Relaxed surfaces of Ag4HgGe2S7 (Cc)

Miller indices refer to the conventional cell with roughly a = 17.8 Å, b = 6.9 Å, c = 10.7 Å, beta = 93.1°. A slab's termination, or an adsorbate's site, needn't be the most stable one. Unless it was free, the lattice is the bulk crystal's, which may come from another functional.

A (010) slab (24 Ag, 12 Ge, 6 Hg and 42 S atoms), relaxed in r2SCAN with the first 28 atoms held:
84
Lattice="10.6309 0 0 1.0528 17.6078 0 0 0 23.0915" pbc="T T F"
Ag 5.927 8.768 10.649
S 4.269 10.699 10.674
S 8.393 5.561 10.753
S 2.13 0.819 11.035
S 5.166 2.871 10.965
Ge 2.754 6.114 11.019
Ge 9.17 11.227 11.049
S 7.728 13.077 11.021
Ag 1.447 13.672 11.029
Hg 4.558 16.319 11.011
Ag 10.174 3.723 11.055
S 10.442 15.63 11.066
Ag 7.006 1.127 11.207
S 1.209 7.689 11.225
Ag 2.217 9.931 11.885
S 7.051 16.493 11.866
Ge 3.328 2.423 12.042
S 4.6 6.826 12.025
Ag 5.385 12.526 12.036
S 1.886 4.273 12.071
Ag 6.236 4.868 12.062
Hg 9.347 7.515 12.081
S 7.972 9.623 12.057
S 11.008 11.675 12.127
Ge 8.596 14.918 12.072
S 3.604 14.365 12.338
S 9.058 1.895 12.418
Ag 1.138 17.572 12.443
S 3.614 1.887 6.584
S 8.657 14.715 6.774
S 5.288 11.486 7.104
S 9.814 6.794 7.478
Ag 6.697 13.437 7.501
Ag 5.286 17.431 7.6
S 2.512 9.464 7.673
Ag 1.686 1.085 7.831
S 7.103 4.237 7.786
Ag 9.432 12.68 7.763
S 1.602 16.399 7.863
Ag 7.246 10.515 8.199
Ag 0.747 5.101 8.349
Hg 4.129 7.693 8.251
S 6.623 7.854 8.338
Ge 2.97 14.886 8.32
Ge 8.401 2.568 8.423
S 7.372 0.736 8.598
S 10.533 2.743 8.637
Ge 8.076 6.137 8.594
Ge 3.712 11.117 8.574
S 2.114 12.878 8.585
S 5.092 15.222 8.625
Ag 4.354 2.667 8.682
Hg 9.578 15.631 8.755
S 3.166 5.451 8.947
Ag 11.093 8.458 8.883
S 9.587 10.606 8.96
S 3.745 1.802 14.132
S 9.008 14.255 14.144
Ag 6.303 17.262 14.208
Hg 3.736 6.827 14.337
Ag 10.196 11.471 14.409
Ge 8.501 2.313 14.517
S 6.903 4.074 14.507
S 9.882 6.418 14.467
S 2.583 9.54 14.493
S 5.744 11.547 14.455
Ge 3.287 14.941 14.497
Ge 3.612 11.372 14.668
Ag 6.589 13.905 14.742
Ge 7.759 6.082 14.772
Hg 9.97 16.497 14.841
S 1.834 16.658 14.753
Ag 1.404 1.711 14.893
S 6.391 7.595 15.229
Ag 3.59 3.876 15.328
Ag 7.528 9.889 15.261
S 2.314 13.04 15.305
S 7.301 0.66 15.418
Ag 10.075 8.628 15.492
Ag 0.855 4.633 15.591
S 5.025 15.598 15.613
S 10.078 2.682 15.988
S 2.815 5.911 16.318
S 9.456 10.691 16.507

A (010) slab (40 Ag, 20 Ge, 10 Hg and 70 S atoms), relaxed in r2SCAN with the first 56 atoms held:
140
Lattice="10.6309 0 0 1.0528 17.6078 0 0 0 29.9893" pbc="T T F"
Ag 2.217 9.931 11.885
S 7.051 16.493 11.866
Ge 3.328 2.423 12.042
S 4.6 6.826 12.025
Ag 5.385 12.526 12.036
S 1.886 4.273 12.071
Ag 6.236 4.868 12.062
Hg 9.347 7.515 12.081
S 7.972 9.623 12.057
S 11.008 11.675 12.127
Ge 8.596 14.918 12.072
S 3.604 14.365 12.338
S 9.058 1.895 12.418
Ag 1.138 17.572 12.443
S 3.742 1.895 14.123
Ag 6.453 17.572 14.098
S 8.92 14.365 14.202
S 5.693 11.675 14.414
Ge 8.644 2.423 14.498
S 7.202 4.273 14.47
Ag 0.92 4.868 14.478
S 9.916 6.826 14.515
Hg 4.032 7.515 14.46
S 2.656 9.623 14.483
Ag 10.7 12.526 14.504
Ge 3.28 14.918 14.468
Ag 7.533 9.931 14.656
S 1.736 16.493 14.674
Ag 1.691 1.127 15.334
S 6.525 7.689 15.315
S 7.445 0.819 15.506
Ag 4.858 3.723 15.485
Ge 8.069 6.114 15.521
Ge 3.855 11.227 15.491
S 2.413 13.077 15.52
Ag 6.762 13.672 15.511
S 5.127 15.63 15.474
Hg 9.874 16.319 15.53
S 10.482 2.871 15.576
S 3.078 5.561 15.787
Ag 0.611 8.768 15.891
S 9.584 10.699 15.866
Ag 5.927 8.768 17.547
S 4.269 10.699 17.572
S 8.393 5.561 17.651
S 2.13 0.819 17.932
S 5.166 2.871 17.863
Ge 2.754 6.114 17.917
Ge 9.17 11.227 17.947
S 7.728 13.077 17.918
Ag 1.447 13.672 17.927
Hg 4.558 16.319 17.909
Ag 10.174 3.723 17.953
S 10.442 15.63 17.964
Ag 7.006 1.127 18.105
S 1.209 7.689 18.123
S 3.651 1.862 6.579
S 8.623 14.699 6.786
S 5.285 11.503 7.094
S 9.843 6.795 7.57
Ag 6.612 13.506 7.559
Ag 1.688 1.015 7.701
S 2.506 9.447 7.693
Ag 5.333 17.447 7.699
S 7.117 4.235 7.837
Ag 9.35 12.65 7.767
S 1.601 16.376 7.872
Ag 7.217 10.518 8.214
Hg 4.136 7.687 8.277
S 6.636 7.826 8.329
Ge 8.393 2.539 8.437
Ag 0.729 5.031 8.371
Ge 3.007 14.903 8.373
S 7.364 0.687 8.478
S 10.537 2.67 8.612
Ge 3.705 11.123 8.556
S 2.126 12.889 8.556
Ag 4.336 2.703 8.673
Ge 8.097 6.125 8.666
S 5.084 15.267 8.799
Hg 9.593 15.582 8.754
S 3.146 5.433 8.958
Ag 11.103 8.491 8.973
S 9.553 10.604 9.002
Ag 5.943 8.798 10.594
S 4.276 10.724 10.652
S 8.393 5.548 10.832
S 2.075 0.878 10.992
Ag 7.111 1.086 10.997
S 5.169 2.86 10.955
Ag 10.215 3.73 10.976
Ge 2.752 6.097 11.03
S 7.714 13.092 11.014
Ag 1.484 13.643 10.997
Ge 9.14 11.267 11.08
S 10.452 15.65 11.069
S 1.231 7.694 11.303
Hg 4.526 16.515 11.333
Hg 9.315 7.711 18.656
S 7.073 16.498 18.687
Ge 3.298 2.463 18.909
S 4.61 6.847 18.92
S 1.872 4.288 18.975
Ag 6.273 4.839 18.992
S 7.917 9.682 18.997
Ag 2.322 9.89 18.993
S 11.011 11.664 19.034
Ag 5.426 12.534 19.014
Ge 8.594 14.901 18.96
S 3.604 14.351 19.157
S 9.065 1.92 19.337
Ag 1.154 17.602 19.395
S 3.711 1.8 20.987
S 8.988 14.237 21.031
Ag 6.314 17.295 21.016
S 9.874 6.463 21.191
Hg 3.751 6.778 21.235
Ag 10.178 11.507 21.316
Ge 3.308 14.929 21.323
Ge 8.494 2.319 21.434
S 6.916 4.085 21.433
S 5.747 11.473 21.378
S 2.575 9.491 21.511
Ge 7.797 6.099 21.617
Ge 3.604 11.343 21.552
Ag 6.571 13.835 21.619
Hg 9.978 16.491 21.712
S 1.847 16.63 21.66
Ag 1.375 1.715 21.776
S 6.39 7.572 22.117
Ag 3.508 3.846 22.222
S 2.328 13.039 22.152
S 7.295 0.643 22.296
Ag 10.122 8.643 22.29
Ag 7.53 9.819 22.288
Ag 0.77 4.702 22.43
S 5.054 15.599 22.419
S 10.074 2.699 22.895
S 2.781 5.895 23.204
S 9.493 10.666 23.41

A (010) slab with H added as an adsorbate (24 Ag, 12 Ge, 1 H, 6 Hg and 42 S atoms, net moment 1 μB), relaxed in RPBE with the first 56 atoms held:
85
Lattice="10.9412 0 0 1.2827 18.0483 0 0 0 23.6454" pbc="T T F"
S 3.788 2.285 5.37
S 9.215 15.018 5.724
Ag 2.478 0.346 5.764
S 2.254 16.492 5.912
S 5.687 11.768 6.002
Ag 5.866 1.328 6.057
Ag 7.089 13.822 6.369
S 7.608 4.451 6.529
S 10.29 7.043 6.472
S 2.861 9.675 6.547
Ag 9.901 12.88 6.617
Ge 3.493 15.096 6.916
Ag 7.687 10.798 7.036
Ge 8.901 2.761 7.181
Ag 0.834 5.174 7.176
Hg 4.457 7.827 7.155
S 7.902 0.847 7.293
S 6.977 8.043 7.26
S 2.471 13.153 7.335
Ge 4.032 11.403 7.47
S 11.008 2.82 7.607
Ge 8.503 6.335 7.555
Ag 4.205 2.976 7.683
S 5.476 15.541 7.651
Ag 0.751 8.768 7.767
Hg 10.043 15.765 7.822
S 3.297 5.625 7.912
S 9.999 10.861 7.951
Ag 6.42 9.278 9.489
S 4.507 10.973 9.655
S 8.683 5.654 9.752
S 2.252 0.832 10.027
S 5.369 2.871 9.969
Ge 2.86 6.241 10.033
S 8.091 13.388 10.049
Hg 4.858 16.627 9.991
Ag 10.522 3.747 10.056
Ge 9.57 11.518 10.09
S 10.85 16.039 10.136
S 1.292 7.866 10.222
Ag 7.263 1.086 10.255
Ag 1.509 14.11 10.471
Ag 6.338 5.086 10.674
Ag 2.434 10.11 10.891
S 7.404 16.89 10.924
S 4.738 7.015 11.009
Ge 3.458 2.494 11.055
S 1.979 4.364 11.096
S 8.364 9.856 11.118
Ag 5.693 12.771 11.089
Ge 8.972 15.265 11.112
Hg 9.688 7.603 11.154
S 11.481 11.896 11.176
S 3.853 14.678 11.394
S 9.336 1.949 11.49
Ag 0.309 0.254 11.656
S 3.829 1.879 13.214
S 9.398 14.707 13.258
S 7.304 4.284 13.443
Hg 4.137 6.837 13.41
Ag 6.851 17.862 13.38
Ag 10.296 12.178 13.45
Ge 8.767 2.526 13.61
S 6.158 11.881 13.559
Ge 3.661 15.392 13.583
S 10.154 6.9 13.663
S 3.044 9.918 13.767
Ge 4.043 11.829 13.948
S 2.136 17.1 13.89
Ag 6.922 14.242 13.956
Hg 10.555 16.998 14.01
Ag 1.48 1.874 14.061
Ag 3.65 3.933 14.491
Ag 0.866 5.073 14.536
S 6.744 7.696 14.526
S 7.66 0.754 14.594
Ge 8.245 6.081 14.554
S 2.761 13.516 14.623
S 5.445 16.112 14.658
Ag 8.414 9.443 14.858
Ag 0.949 10.341 14.912
S 10.46 2.969 15.012
S 3.032 6.07 15.394
S 9.798 11.221 15.652
H 8.614 5.571 15.967

A (010) slab with H added as an adsorbate (24 Ag, 12 Ge, 1 H, 6 Hg and 42 S atoms, net moment 1 μB), relaxed in RPBE with the first 56 atoms held:
85
Lattice="10.9412 0 0 1.2827 18.0483 0 0 0 23.6454" pbc="T T F"
S 3.788 2.285 5.37
S 9.215 15.018 5.724
Ag 2.478 0.346 5.764
S 2.254 16.492 5.912
S 5.687 11.768 6.002
Ag 5.866 1.328 6.057
Ag 7.089 13.822 6.369
S 7.608 4.451 6.529
S 10.29 7.043 6.472
S 2.861 9.675 6.547
Ag 9.901 12.88 6.617
Ge 3.493 15.096 6.916
Ag 7.687 10.798 7.036
Ge 8.901 2.761 7.181
Ag 0.834 5.174 7.176
Hg 4.457 7.827 7.155
S 7.902 0.847 7.293
S 6.977 8.043 7.26
S 2.471 13.153 7.335
Ge 4.032 11.403 7.47
S 11.008 2.82 7.607
Ge 8.503 6.335 7.555
Ag 4.205 2.976 7.683
S 5.476 15.541 7.651
Ag 0.751 8.768 7.767
Hg 10.043 15.765 7.822
S 3.297 5.625 7.912
S 9.999 10.861 7.951
Ag 6.42 9.278 9.489
S 4.507 10.973 9.655
S 8.683 5.654 9.752
S 2.252 0.832 10.027
S 5.369 2.871 9.969
Ge 2.86 6.241 10.033
S 8.091 13.388 10.049
Hg 4.858 16.627 9.991
Ag 10.522 3.747 10.056
Ge 9.57 11.518 10.09
S 10.85 16.039 10.136
S 1.292 7.866 10.222
Ag 7.263 1.086 10.255
Ag 1.509 14.11 10.471
Ag 6.338 5.086 10.674
Ag 2.434 10.11 10.891
S 7.404 16.89 10.924
S 4.738 7.015 11.009
Ge 3.458 2.494 11.055
S 1.979 4.364 11.096
S 8.364 9.856 11.118
Ag 5.693 12.771 11.089
Ge 8.972 15.265 11.112
Hg 9.688 7.603 11.154
S 11.481 11.896 11.176
S 3.853 14.678 11.394
S 9.336 1.949 11.49
Ag 0.309 0.254 11.656
S 3.701 2.012 13.272
Ag 11.421 13.264 13.332
S 9.329 14.753 13.295
Hg 4.082 7.098 13.37
Ag 6.764 17.649 13.414
S 6.095 11.721 13.474
Ge 8.567 2.385 13.556
S 7.302 4.273 13.633
S 2.879 9.901 13.553
Ge 3.543 15.328 13.593
S 10.023 6.921 13.766
S 2.146 17.157 13.885
Ag 1.391 2.532 13.961
Ag 6.688 14.037 14.004
Hg 10.62 16.968 13.992
Ag 3.821 4.129 14.497
Ge 4.121 11.564 14.515
S 7.574 0.622 14.565
S 2.606 13.524 14.643
S 5.351 16.001 14.702
Ag 1.27 6.635 14.78
Ge 9.015 5.236 14.874
S 10.203 3.128 14.974
Ag 1.225 9.862 15.316
S 3.543 6.287 15.56
S 8.498 5.781 16.902
Ag 9.639 7.899 16.937
S 10.603 10.102 17.138
H 11.484 9.83 18.132
